Relaxed crystal structures

CuV3O8 (C2/m), relaxed in r2SCAN+rVV10:
{"group": "C2/m", "cell": {"a": 8.138, "b": 5.545, "c": 6.272, "beta": 93.14}, "sites": [["Cu", "2a", 0, 0, 0], ["V", "2c", 0, 0, 0.5], ["V", "4i", 0.3524, 0, 0.2631], ["O", "4i", 0.227, 0, 0.4713], ["O", "4i", 0.2325, 0, 0.0423], ["O", "8j", 0.0265, 0.2374, 0.7256]]}

CuNb3O8 (C2/m), relaxed in r2SCAN+rVV10:
{"group": "C2/m", "cell": {"a": 9.065, "b": 5.851, "c": 7.506, "beta": 100.67}, "sites": [["Cu", "2a", 0, 0, 0], ["Nb", "2c", 0, 0, 0.5], ["Nb", "4i", 0.3246, 0, 0.2771], ["O", "4i", 0.208, 0, 0.4563], ["O", "4i", 0.2036, 0, 0.0604], ["O", "8j", 0.0524, 0.2385, 0.6887]]}

AgV3O8 (C2/m), relaxed in r2SCAN+rVV10:
{"group": "C2/m", "cell": {"a": 8.504, "b": 5.509, "c": 6.907, "beta": 93.74}, "sites": [["Ag", "2a", 0, 0, 0], ["V", "2c", 0, 0, 0.5], ["V", "4i", 0.3484, 0, 0.2786], ["O", "4i", 0.2106, 0, 0.4501], ["O", "4i", 0.2577, 0, 0.064], ["O", "8j", 0.0363, 0.2358, 0.6928]]}

AgCr3O8 (C2/m), relaxed in r2SCAN+rVV10:
{"group": "C2/m", "cell": {"a": 8.352, "b": 5.486, "c": 6.761, "beta": 91.43}, "sites": [["Ag", "2a", 0, 0, 0], ["Cr", "2c", 0, 0, 0.5], ["Cr", "4i", 0.3566, 0, 0.2761], ["O", "4i", 0.2268, 0, 0.4537], ["O", "4i", 0.2663, 0, 0.0644], ["O", "8j", 0.0297, 0.2472, 0.7056]]}

CuTa3O8 (C2/m), relaxed in r2SCAN+rVV10:
{"group": "C2/m", "cell": {"a": 9.24, "b": 5.842, "c": 7.745, "beta": 102.38}, "sites": [["Cu", "2a", 0, 0, 0], ["Ta", "2c", 0, 0, 0.5], ["Ta", "4i", 0.3162, 0, 0.2786], ["O", "4i", 0.1987, 0, 0.4454], ["O", "4i", 0.2007, 0, 0.0598], ["O", "8j", 0.063, 0.239, 0.6811]]}

CuNb3O8 (P21/c), relaxed in r2SCAN+rVV10:
{"group": "P2_1/c", "cell": {"a": 7.488, "b": 5.037, "c": 15.249, "beta": 107.4}, "sites": [["Cu", "4e", 0.242, 0.2443, 0.0802], ["Nb", "4e", 0.0167, 0.7463, 0.1643], ["Nb", "4e", 0.2475, 0.7494, 0.9244], ["Nb", "4e", 0.4902, 0.2388, 0.3321], ["O", "4e", 0.0047, 0.071, 0.0981], ["O", "4e", 0.0862, 0.5794, 0.7848], ["O", "4e", 0.1471, 0.0752, 0.4535], ["O", "4e", 0.2362, 0.6017, 0.1552], ["O", "4e", 0.2758, 0.0767, 0.8448], ["O", "4e", 0.3522, 0.6013, 0.5391], ["O", "4e", 0.4144, 0.0733, 0.2172], ["O", "4e", 0.4596, 0.5736, 0.8999]]}

Cr2TiO8 (C2/m), relaxed in r2SCAN+rVV10:
{"group": "C2/m", "cell": {"a": 9.306, "b": 5.44, "c": 5.665, "beta": 90.6}, "sites": [["Ti", "2c", 0, 0, 0.5], ["Cr", "4i", 0.3426, 0, 0.2135], ["O", "4i", 0.1906, 0, 0.3648], ["O", "4i", 0.3103, 0, -0.0588], ["O", "8j", 0.0604, 0.2516, 0.7205]]}
